Relaxed structures from a DFT study of an O vacancy near the interface of SiO2 on Si3N4

They can include metastable forms and reference structures, such as a clean host or a free molecule. Learned potentials proposed many of the starting structures, and made any amorphous part.

A periodic cell (H11N81O74Si97, charge +1, net moment 1 μB), relaxed in r2SCAN:
263
Lattice="11.3 0 0 0 11.3 0 0.0291 0.0511 25.4063" pbc="T T T"
O 6.291 10.147 0.128
Si 6.867 8.629 0.227
N 1.782 6.463 0.314
Si 3.21 9.753 0.318
O 10.522 10.593 0.306
O 8.988 5.928 0.367
N 10.71 7.876 0.404
Si 9.641 2.245 0.665
O 4.993 5.932 0.787
N 4.188 8.376 0.798
O 11.117 2.914 0.854
N 1.679 9.267 0.886
Si 1.189 1.996 1.022
Si 6.129 4.811 1.087
N 3.781 11.159 1.104
N 8.328 3.106 1.286
Si 3.49 3.832 1.327
Si 5.517 10.92 1.286
Si 10.012 6.63 1.406
N 6.281 1.046 1.619
O 2.572 2.538 1.665
N 5.099 3.52 1.73
N 9.278 0.868 1.814
N 6.635 7.965 1.814
Si 1.529 6.129 1.949
Si 10.636 11.126 1.874
N 11.205 5.505 1.987
Si 7.793 1.603 2.073
N 0.696 0.881 2.199
N 2.723 4.968 2.333
N 7.123 5.29 2.429
Si 5.038 8.416 2.367
Si 1.314 9.189 2.585
Si 5.534 2.162 2.733
Si 8.055 3.9 2.8
N 5.219 10.053 2.799
Si 7.407 6.934 2.949
N 9.163 7.118 2.901
N 10.992 9.772 2.852
Si 3.772 11.02 2.901
H 10.274 9.062 2.961
N 1.487 7.535 3.072
N 7.095 2.554 3.412
Si 10.993 4.614 3.449
H 3.641 6.876 3.465
N 2.398 10.175 3.522
N 4.327 1.265 3.65
N 0.894 3.423 3.733
N 9.508 3.842 3.737
N 4.419 7.48 3.684
Si 0.728 1.69 3.821
Si 2.398 4.241 3.853
H 9.739 1.843 4.089
N 10.486 1.266 4.446
Si 9.675 6.719 4.539
N 11.178 5.992 4.638
N 6.842 7.377 4.583
N 2.433 5.662 4.746
Si 1.36 6.913 4.728
N 1.973 1.135 4.909
N 3.45 3.519 4.997
Si 3.538 1.858 5.124
N 8.462 5.547 5.122
Si 1.909 10.708 5.109
H 7.427 2.453 5.222
Si 5.258 7.202 5.159
Si 9.051 4.01 5.461
N 0.344 10.393 5.685
Si 10.304 0.3 5.788
Si 7.804 6.837 5.926
N 9.285 7.774 5.857
N 8.081 2.702 5.975
Si 3.327 4.976 5.973
N 4.888 5.655 6.029
N 1.872 7.687 6.226
N 3.089 10.138 6.255
N 8.941 10.675 6.297
H 10.889 4.968 6.37
H 5.568 10.683 6.429
N 5.083 8.267 6.562
N 4.175 1.537 6.72
N 10.205 4.277 6.657
Si 3.373 8.515 6.808
Si 9.315 9.073 6.912
Si 4.296 11.13 6.989
N 10.765 0.847 7.32
N 2.31 5.151 7.402
Si 5.815 5.259 7.441
N 7.027 6.543 7.406
Si 0.38 10.628 7.391
Si 7.49 2.479 7.568
N 6.082 3.53 7.678
Si 1.849 6.779 7.756
N 7.719 9.153 7.774
Si 8.008 10.89 7.775
N 6.819 0.861 7.946
Si 6.351 8.123 7.86
N 10.786 9.275 7.977
Si 4.694 2.542 8.133
N 1.651 0.19 8.178
N 0.619 3.147 8.295
Si 10.282 3.784 8.254
N 3.186 7.681 8.342
Si 0.552 1.482 8.427
N 8.949 2.71 8.528
Si 1.987 4.05 8.671
N 4.243 10.835 8.721
N 4.925 5.528 8.862
N 3.3 3.087 8.96
N 0.617 6.937 8.976
N 8.906 11.172 9.219
Si 5.691 0.361 9.266
Si 0.269 8.594 9.327
Si 4.312 6.995 9.456
N 5.641 8.122 9.477
Si 2.622 10.949 9.46
Si 9.422 1.474 9.627
N 10.252 4.838 9.61
H 5.3 4.966 9.617
N 5.125 1.844 9.766
N 1.722 9.535 9.911
N 11.109 1.272 9.998
H 9.373 4.874 10.105
N 1.728 4.8 10.219
Si 0.274 5.721 10.231
N 6.503 10.635 10.324
Si 3.59 2.265 10.482
N 2.435 0.965 10.707
Si 8.087 11.173 10.709
Si 5.911 9.117 10.841
N 10.925 8.68 10.92
N 8.46 1.576 11.033
H 8.829 7.024 11.048
N 3.871 6.46 11.059
Si 0.674 0.86 11.394
Si 2.938 4.985 11.418
Si 1.187 9.217 11.505
N 3.634 3.41 11.846
Si 9.999 7.525 11.779
N 11.198 6.242 11.868
O 7.085 8.725 11.938
N 4.507 9.158 11.903
Si 3.786 7.632 12.315
N 0.942 10.681 12.326
N 8.754 10.747 12.268
Si 9.12 1.165 12.537
N 2.067 8.022 12.451
N 10.813 1.617 12.635
O 2.245 5.391 12.856
O 5.551 4.678 12.998
Si 1.175 6.615 12.966
Si 7.49 9.908 13.019
N 6.148 11.052 13.06
N 9.635 8.143 13.335
Si 4.653 10.241 13.283
Si 4.518 3.465 13.386
H 10.185 8.974 13.533
O 3.318 11.133 13.487
O 5.436 2.201 13.724
N 4.676 7.027 13.749
O 8.105 1.616 13.759
O 7.479 6.709 13.833
Si 1.751 10.824 13.813
Si 6.027 5.938 13.897
Si 6.569 1.107 14.016
Si 0.288 2.108 14.068
O 0.84 6.925 14.536
Si 8.432 7.877 14.512
O 1.142 0.804 14.573
N 7.599 9.383 14.673
O 1.501 9.543 14.768
O 3.673 3.607 14.917
N 4.861 9.538 14.857
Si 4.538 7.921 15.211
O 10.555 2.502 15.264
O 6.275 5.134 15.304
O 6.454 0.471 15.525
Si 1.544 8.076 15.456
Si 6.293 10.127 15.623
O 3.068 7.67 15.822
O 9.113 7.593 15.953
Si 2.947 3.28 16.334
O 5.709 7.416 16.256
O 2.463 1.743 16.482
Si 6.367 5.985 16.663
Si 10.369 2.125 16.823
O 1.82 4.365 16.795
O 10.534 5.63 16.882
O 0.808 8.164 16.889
O 8.799 1.967 17.1
O 11.29 0.839 17.194
O 6.027 9.85 17.214
Si 9.322 6.661 17.252
O 7.82 5.983 17.387
Si 1.568 0.745 17.484
Si 0.363 4.691 17.585
O 5.306 5.23 17.598
O 1.927 10.466 17.57
O 10.968 3.263 17.787
O 4.086 3.07 17.95
Si 1.128 9.149 18.14
O 7.113 0.461 18.424
Si 7.893 1.834 18.425
O 6.764 3.025 18.417
Si 5.862 10.789 18.519
O 4.529 0.443 18.555
Si 5.487 3.982 18.56
O 9.652 7.417 18.661
O 10.988 9.643 18.694
O 2.09 1.397 18.897
Si 3.663 1.714 18.996
O 0.593 5.333 19.027
O 1.974 8.34 19.267
Si 9.894 8.783 19.537
O 8.891 1.716 19.683
O 8.452 9.476 19.73
O 5.935 9.952 19.908
O 5.523 4.633 20.014
O 3.774 6.604 20.257
O 4.01 2.343 20.427
Si 0.731 5.053 20.619
Si 2.455 7.505 20.586
O 1.856 3.882 20.673
Si 7.295 9.857 20.817
O 10.542 8.741 21.036
Si 4.797 5.64 21.073
Si 8.916 1.044 21.174
O 1.312 6.479 21.151
O 10.655 4.551 21.347
O 7.626 0.057 21.399
O 10.187 0.07 21.446
Si 3.145 3.299 21.449
O 2.885 8.55 21.746
O 5.85 6.493 21.911
O 4.013 4.551 21.991
O 7.19 8.737 21.982
O 8.964 2.4 22.059
Si 10.783 9.994 22.084
O 1.062 10.306 22.325
Si 10.049 3.531 22.508
O 2.661 2.391 22.666
Si 6.807 7.402 22.86
O 11.302 2.646 22.999
Si 2.148 9.289 22.979
O 8.096 6.492 23.263
O 10.081 9.534 23.46
Si 1.456 2.886 23.63
O 9.338 4.324 23.726
O 1.515 4.571 23.675
O 1.251 8.206 23.788
O 3.676 6.545 23.982
O 3.18 9.909 24.071
Si 8.327 5.376 24.442
N 6.102 7.784 24.371
Si 2.547 5.491 24.559
H 9.501 1.804 24.707
O 1.6 1.856 24.869
O 6.914 4.776 25.014
Si 4.696 7.17 25.125
Si 9.954 9.287 25.059
O 3.364 4.235 25.18
O 8.435 8.897 25.317
Si 1.071 8.001 25.379

A periodic cell (H11N81O74Si97, charge +1, net moment 1 μB), relaxed in r2SCAN:
263
Lattice="11.3 0 0 0 11.3 0 0.0291 0.0511 25.4063" pbc="T T T"
O 6.282 10.15 0.131
N 1.767 6.467 0.34
Si 6.852 8.634 0.255
Si 3.192 9.717 0.294
O 10.488 10.594 0.31
O 8.96 5.928 0.352
N 10.689 7.87 0.44
Si 9.615 2.258 0.679
O 4.972 5.927 0.792
N 4.162 8.365 0.827
O 11.074 2.946 0.919
N 1.648 9.267 0.861
Si 1.142 2.014 1.051
Si 6.106 4.805 1.078
N 3.75 11.144 1.062
N 8.286 3.106 1.278
Si 3.461 3.834 1.32
Si 5.485 10.924 1.268
Si 9.981 6.616 1.407
N 6.245 1.052 1.599
O 2.544 2.539 1.667
N 5.07 3.521 1.719
N 9.245 0.874 1.817
N 6.61 7.976 1.838
Si 10.602 11.13 1.876
N 11.18 5.504 1.989
Si 1.504 6.13 1.962
Si 7.755 1.601 2.061
N 0.661 0.883 2.211
N 2.699 4.965 2.334
N 7.094 5.288 2.424
Si 5.012 8.429 2.38
Si 1.282 9.191 2.564
Si 5.5 2.164 2.715
Si 8.021 3.897 2.793
N 10.961 9.772 2.847
N 5.184 10.072 2.791
N 9.133 7.109 2.899
H 10.247 9.056 2.941
Si 3.73 11.027 2.865
Si 7.379 6.929 2.953
N 1.459 7.543 3.07
N 7.059 2.551 3.402
Si 10.967 4.608 3.44
H 3.607 6.899 3.473
N 2.364 10.183 3.497
N 4.283 1.273 3.617
N 0.868 3.423 3.736
N 9.481 3.838 3.721
N 4.39 7.495 3.695
Si 0.696 1.693 3.825
Si 2.371 4.243 3.849
H 9.705 1.836 4.077
N 10.455 1.276 4.448
Si 9.65 6.71 4.529
N 11.154 5.988 4.631
N 6.819 7.375 4.586
N 2.408 5.67 4.734
Si 1.33 6.918 4.721
N 1.944 1.135 4.903
N 3.42 3.521 4.995
Si 3.51 1.858 5.096
N 8.433 5.539 5.111
Si 1.884 10.707 5.086
H 7.412 2.447 5.182
Si 5.235 7.203 5.157
Si 9.03 4.003 5.441
N 0.321 10.395 5.67
Si 10.279 0.298 5.776
N 8.065 2.688 5.941
Si 7.784 6.829 5.922
N 9.268 7.76 5.853
Si 3.299 4.985 5.959
N 4.861 5.658 6.019
N 1.839 7.696 6.217
N 3.07 10.131 6.223
H 10.863 4.978 6.338
N 8.922 10.661 6.263
H 5.558 10.665 6.385
N 10.187 4.281 6.632
N 5.059 8.264 6.559
N 4.174 1.521 6.671
Si 3.347 8.514 6.794
Si 9.3 9.065 6.895
Si 4.288 11.116 6.942
N 10.736 0.841 7.316
N 2.269 5.169 7.376
Si 5.791 5.255 7.423
N 7.005 6.535 7.399
Si 0.36 10.627 7.373
Si 7.472 2.475 7.528
N 6.066 3.529 7.636
Si 1.816 6.792 7.745
N 7.695 9.145 7.743
Si 7.978 10.879 7.724
Si 6.329 8.117 7.842
N 6.8 0.855 7.904
N 10.768 9.277 7.964
N 1.635 0.194 8.144
Si 4.678 2.536 8.065
Si 10.261 3.786 8.225
N 0.592 3.146 8.271
N 3.16 7.682 8.331
Si 0.541 1.483 8.407
N 8.934 2.708 8.477
Si 1.96 4.055 8.624
N 4.224 10.826 8.675
N 4.896 5.519 8.843
N 3.272 3.082 8.868
N 0.587 6.957 8.971
Si 5.667 0.353 9.215
N 8.894 11.15 9.157
Si 0.252 8.615 9.321
Si 4.297 6.994 9.433
Si 2.61 10.96 9.422
Si 9.412 1.452 9.546
N 5.626 8.114 9.458
N 10.232 4.833 9.588
H 5.275 4.962 9.6
N 5.103 1.843 9.696
N 1.714 9.55 9.887
N 11.094 1.273 9.984
H 9.331 4.935 10.034
N 1.705 4.811 10.17
Si 0.246 5.729 10.207
N 6.474 10.625 10.273
Si 3.571 2.275 10.388
Si 8.055 11.168 10.631
N 2.421 0.987 10.658
Si 5.904 9.108 10.818
N 8.403 1.589 10.915
N 10.932 8.717 10.928
N 3.875 6.467 11.041
H 8.835 7.065 11.021
Si 2.919 5.011 11.349
Si 0.656 0.861 11.387
Si 1.213 9.217 11.488
N 3.671 3.458 11.698
N 11.182 6.258 11.85
Si 9.998 7.553 11.773
O 7.084 8.715 11.909
N 4.517 9.147 11.903
N 8.723 10.764 12.181
Si 3.799 7.622 12.312
N 1.07 10.69 12.328
Si 9.037 1.199 12.414
N 2.076 8.001 12.396
N 10.75 1.436 12.653
O 2.219 5.375 12.797
O 5.622 4.711 12.949
Si 1.176 6.621 12.932
Si 7.507 9.914 12.972
N 6.174 11.05 13.007
Si 4.561 3.492 13.182
N 9.63 8.164 13.329
Si 4.721 10.224 13.272
O 3.475 11.242 13.444
H 10.176 9.002 13.533
O 8.025 1.71 13.604
O 5.391 2.208 13.619
N 4.68 7.03 13.762
Si 1.962 10.822 13.778
Si 6.541 1.135 13.932
Si 6.028 5.94 13.933
O 7.485 6.715 13.944
Si 10.96 0.571 14.138
O 0.9 6.951 14.516
Si 8.442 7.934 14.533
O 1.244 0.75 14.565
O 3.529 3.65 14.562
N 7.612 9.436 14.634
O 1.811 9.502 14.676
N 4.897 9.543 14.868
Si 4.578 7.92 15.245
O 10.059 1.195 15.311
O 6.163 5.124 15.349
Si 1.639 8.087 15.434
O 6.455 0.531 15.452
Si 6.333 10.188 15.607
Si 2.641 3.392 15.833
O 3.123 7.618 15.885
O 9.156 7.786 15.978
O 10.975 3.427 16.331
O 5.739 7.415 16.298
O 2.466 1.951 16.453
O 1.853 4.602 16.51
Si 10.314 1.996 16.662
Si 6.403 5.976 16.708
O 0.831 8.36 16.797
O 10.645 5.894 16.876
Si 0.29 4.645 17.185
Si 9.361 6.816 17.245
O 6.167 9.951 17.213
O 8.889 2.215 17.313
O 7.924 6.034 17.281
O 1.924 10.666 17.539
Si 1.682 0.969 17.607
O 0.104 1.23 17.578
O 5.531 5.229 17.803
Si 1.175 9.303 18.076
O 4.576 2.968 18.364
O 7.079 0.673 18.47
Si 8.036 1.931 18.633
Si 5.96 10.84 18.557
O 4.55 0.33 18.721
O 9.677 7.511 18.683
O 11.043 9.733 18.697
Si 5.746 4.018 18.833
O 0.361 4.474 18.773
O 2.335 1.57 18.939
O 7.167 3.268 18.851
O 2.056 8.432 19.131
Si 3.922 1.733 19.21
Si 9.982 8.857 19.565
O 9.09 1.542 19.775
O 8.568 9.577 19.807
O 6.07 9.931 19.897
O 3.725 6.544 20.178
O 5.651 4.713 20.263
Si 0.655 4.786 20.358
Si 2.368 7.42 20.38
O 1.135 6.342 20.52
O 4.086 2.221 20.735
O 1.884 3.794 20.684
Si 7.367 9.868 20.872
O 10.656 8.759 21.045
Si 4.734 5.699 21.143
O 10.616 4.445 21.238
Si 8.963 1 21.297
O 7.647 0.053 21.501
Si 3.156 3.283 21.549
O 10.232 0.064 21.63
O 2.686 8.329 21.686
O 5.678 6.668 21.983
O 7.242 8.746 22.025
O 8.91 2.393 22.114
O 3.917 4.625 22.051
Si 10.837 9.963 22.158
O 1.112 10.274 22.4
Si 10.015 3.531 22.482
O 2.637 2.444 22.796
Si 6.765 7.439 22.89
O 11.266 2.664 22.999
Si 2.132 9.149 22.961
O 8.026 6.474 23.24
O 10.096 9.449 23.49
Si 1.389 2.926 23.681
O 9.333 4.366 23.689
O 1.431 4.611 23.729
O 1.196 8.116 23.787
O 3.644 6.562 24.009
O 3.206 9.742 24.036
Si 8.296 5.377 24.425
N 6.087 7.795 24.412
Si 2.514 5.503 24.573
H 9.515 1.824 24.715
O 1.497 1.864 24.898
O 6.89 4.766 25.006
Si 4.675 7.174 25.144
Si 9.938 9.27 25.089
O 3.331 4.237 25.175
O 8.419 8.891 25.348
Si 1.038 7.982 25.387

A periodic cell (H11N81O74Si97, charge +1, net moment 1 μB), relaxed in r2SCAN:
263
Lattice="11.3 0 0 0 11.3 0 0.0291 0.0511 25.4063" pbc="T T T"
O 6.301 10.151 0.131
Si 6.869 8.631 0.236
N 1.795 6.476 0.333
Si 3.212 9.741 0.302
O 10.503 10.594 0.321
O 9.017 5.886 0.361
N 10.717 7.871 0.418
Si 9.634 2.259 0.685
O 4.991 5.93 0.781
N 4.185 8.373 0.805
O 11.085 2.956 0.939
N 1.672 9.275 0.87
Si 1.154 2.022 1.061
Si 6.126 4.809 1.073
N 3.775 11.157 1.083
N 8.302 3.104 1.28
Si 3.481 3.836 1.319
Si 5.51 10.922 1.276
Si 10.015 6.619 1.402
N 6.268 1.049 1.613
O 2.559 2.545 1.671
N 5.091 3.522 1.717
N 9.265 0.876 1.827
N 6.628 7.973 1.823
Si 10.621 11.131 1.883
N 11.213 5.514 1.996
Si 1.534 6.139 1.957
Si 7.776 1.603 2.07
N 0.677 0.888 2.221
N 2.725 4.971 2.334
N 7.112 5.293 2.422
Si 5.03 8.424 2.366
Si 1.305 9.198 2.569
Si 5.521 2.168 2.72
Si 8.039 3.902 2.791
N 5.206 10.063 2.795
Si 7.398 6.934 2.944
N 9.155 7.113 2.894
H 10.27 9.056 2.94
N 10.982 9.775 2.856
Si 3.758 11.027 2.879
N 1.483 7.549 3.07
N 7.079 2.558 3.41
Si 10.986 4.62 3.445
H 3.63 6.89 3.468
N 2.385 10.189 3.509
N 4.308 1.274 3.63
N 0.885 3.432 3.742
N 9.496 3.85 3.725
N 4.407 7.494 3.687
Si 0.711 1.702 3.831
Si 2.391 4.249 3.847
H 9.718 1.844 4.076
N 10.468 1.288 4.456
Si 9.663 6.723 4.531
N 11.167 6.001 4.64
N 6.833 7.383 4.581
N 2.422 5.674 4.734
Si 1.348 6.925 4.718
N 1.96 1.146 4.911
N 3.441 3.529 4.995
Si 3.529 1.865 5.101
N 8.448 5.552 5.118
Si 1.898 10.718 5.093
H 7.421 2.452 5.198
Si 5.25 7.215 5.154
Si 9.037 4.013 5.442
N 0.333 10.409 5.676
Si 10.286 0.311 5.782
Si 7.793 6.842 5.922
N 9.272 7.78 5.851
N 8.072 2.701 5.956
Si 3.317 4.992 5.958
N 4.875 5.672 6.026
N 1.859 7.705 6.213
N 3.082 10.147 6.238
H 10.872 4.978 6.345
N 8.926 10.684 6.287
H 5.574 10.676 6.411
N 10.192 4.282 6.635
N 5.075 8.278 6.561
N 4.188 1.532 6.683
Si 3.363 8.526 6.793
Si 9.299 9.082 6.897
Si 4.301 11.128 6.959
N 10.743 0.852 7.321
N 2.288 5.176 7.377
Si 5.801 5.275 7.435
N 7.016 6.555 7.406
Si 0.368 10.639 7.378
Si 7.477 2.489 7.544
N 6.072 3.546 7.651
Si 1.834 6.8 7.739
N 7.711 9.165 7.772
Si 8 10.899 7.765
N 6.812 0.869 7.928
Si 6.341 8.137 7.856
N 10.765 9.292 7.962
Si 4.685 2.55 8.075
N 1.64 0.205 8.16
Si 10.261 3.796 8.229
N 0.594 3.158 8.274
N 3.171 7.698 8.332
Si 0.542 1.495 8.409
N 8.933 2.722 8.508
Si 1.964 4.065 8.623
N 4.236 10.839 8.698
N 3.269 3.083 8.874
N 4.91 5.544 8.859
N 0.593 6.959 8.953
Si 5.68 0.373 9.239
N 8.894 11.19 9.216
Si 0.241 8.61 9.307
Si 4.302 7.02 9.443
Si 2.617 10.952 9.43
N 5.631 8.146 9.477
Si 9.417 1.491 9.603
N 10.229 4.851 9.583
H 5.295 4.992 9.617
N 5.108 1.863 9.71
N 1.701 9.549 9.889
N 11.104 1.295 9.993
H 9.336 4.925 10.05
N 1.704 4.821 10.167
Si 0.246 5.739 10.197
N 6.487 10.666 10.322
Si 3.574 2.289 10.395
N 2.435 0.98 10.68
Si 8.072 11.204 10.702
Si 5.898 9.143 10.845
N 10.896 8.697 10.902
N 8.46 1.615 11.013
N 3.849 6.498 11.043
H 8.793 7.046 11.03
Si 2.914 5.025 11.349
Si 0.698 0.874 11.36
Si 1.162 9.223 11.476
N 3.646 3.459 11.705
N 11.166 6.259 11.837
Si 9.964 7.542 11.764
O 7.081 8.765 11.938
N 4.498 9.177 11.918
Si 3.766 7.652 12.318
N 0.93 10.697 12.295
N 8.741 10.796 12.27
N 2.037 8.036 12.429
Si 9.09 1.213 12.522
N 10.829 1.671 12.642
O 2.2 5.394 12.787
Si 1.144 6.625 12.933
O 5.543 4.728 12.957
Si 7.476 9.949 13.024
N 6.123 11.082 13.056
Si 4.501 3.494 13.223
N 9.595 8.146 13.326
Si 4.65 10.245 13.311
O 3.289 11.117 13.511
H 10.181 8.945 13.55
O 8.072 1.669 13.734
O 5.406 2.248 13.663
N 4.632 7.055 13.762
Si 1.734 10.749 13.785
Si 5.972 5.956 13.93
O 7.428 6.731 13.909
Si 6.53 1.152 14.001
Si 0.162 1.92 14.169
O 3.418 3.614 14.53
O 0.813 6.894 14.513
Si 8.4 7.915 14.53
O 1.065 0.676 14.604
N 7.585 9.433 14.671
O 1.444 9.482 14.72
N 4.862 9.554 14.898
Si 4.502 7.934 15.247
O 10.433 2.383 15.292
O 6.131 5.146 15.338
O 6.416 0.524 15.507
Si 2.25 3.189 15.545
Si 1.496 8.041 15.458
Si 6.298 10.178 15.65
O 3.022 7.672 15.818
O 9.112 7.709 15.966
O 2.457 1.806 16.35
O 5.596 7.396 16.341
O 1.429 4.298 16.4
Si 6.277 5.96 16.731
Si 10.29 2.006 16.883
O 10.423 5.694 16.859
O 0.786 8.193 16.892
O 8.771 1.589 17.108
O 0.091 0.895 17.248
Si 9.257 6.752 17.257
O 6.146 9.92 17.251
O 7.77 6.086 17.352
Si 1.686 0.806 17.472
Si 0.178 4.649 17.475
O 1.973 10.502 17.526
O 10.656 3.297 17.747
O 5.406 5.117 17.756
Si 1.2 9.178 18.13
O 4.633 2.78 18.377
Si 7.961 1.782 18.503
O 7.242 3.235 18.536
O 6.838 0.68 18.639
Si 5.832 10.748 18.617
Si 5.768 3.892 18.737
O 9.655 7.467 18.666
O 11.08 9.661 18.742
O 4.376 0.147 18.754
O 2.239 1.512 18.814
O 0.677 5.161 18.898
Si 3.826 1.615 19.172
O 2.085 8.333 19.206
Si 9.96 8.809 19.557
O 9.046 1.481 19.652
O 8.545 9.55 19.755
O 6.027 9.837 19.943
O 5.742 4.587 20.184
O 3.85 6.532 20.225
Si 0.779 4.966 20.519
Si 2.527 7.444 20.513
O 3.96 2.087 20.703
O 1.884 3.798 20.701
Si 7.371 9.834 20.858
O 1.34 6.422 20.99
Si 4.857 5.588 21.103
O 10.589 8.713 21.058
Si 8.979 0.983 21.2
O 10.678 4.526 21.257
O 10.247 0.046 21.549
Si 3.156 3.226 21.532
O 7.671 11.329 21.462
O 2.908 8.458 21.723
O 8.973 2.405 21.978
O 4.016 4.521 21.995
O 5.822 6.517 21.975
O 7.279 8.71 22.014
Si 10.839 9.95 22.121
O 1.121 10.253 22.329
Si 10.047 3.541 22.437
O 2.654 2.439 22.819
Si 6.824 7.4 22.883
O 11.283 2.665 22.978
Si 2.192 9.212 22.957
O 8.112 6.496 23.282
O 10.127 9.484 23.488
Si 1.397 2.925 23.681
O 9.326 4.319 23.664
O 1.444 4.61 23.73
O 1.272 8.154 23.779
O 3.671 6.546 23.989
O 3.216 9.843 24.055
Si 8.34 5.357 24.43
N 6.108 7.788 24.387
Si 2.532 5.503 24.566
H 9.546 1.821 24.72
O 1.488 1.867 24.906
O 6.92 4.773 25.007
Si 4.695 7.172 25.123
Si 9.958 9.276 25.08
O 3.345 4.237 25.175
O 8.44 8.886 25.337
Si 1.073 7.997 25.374
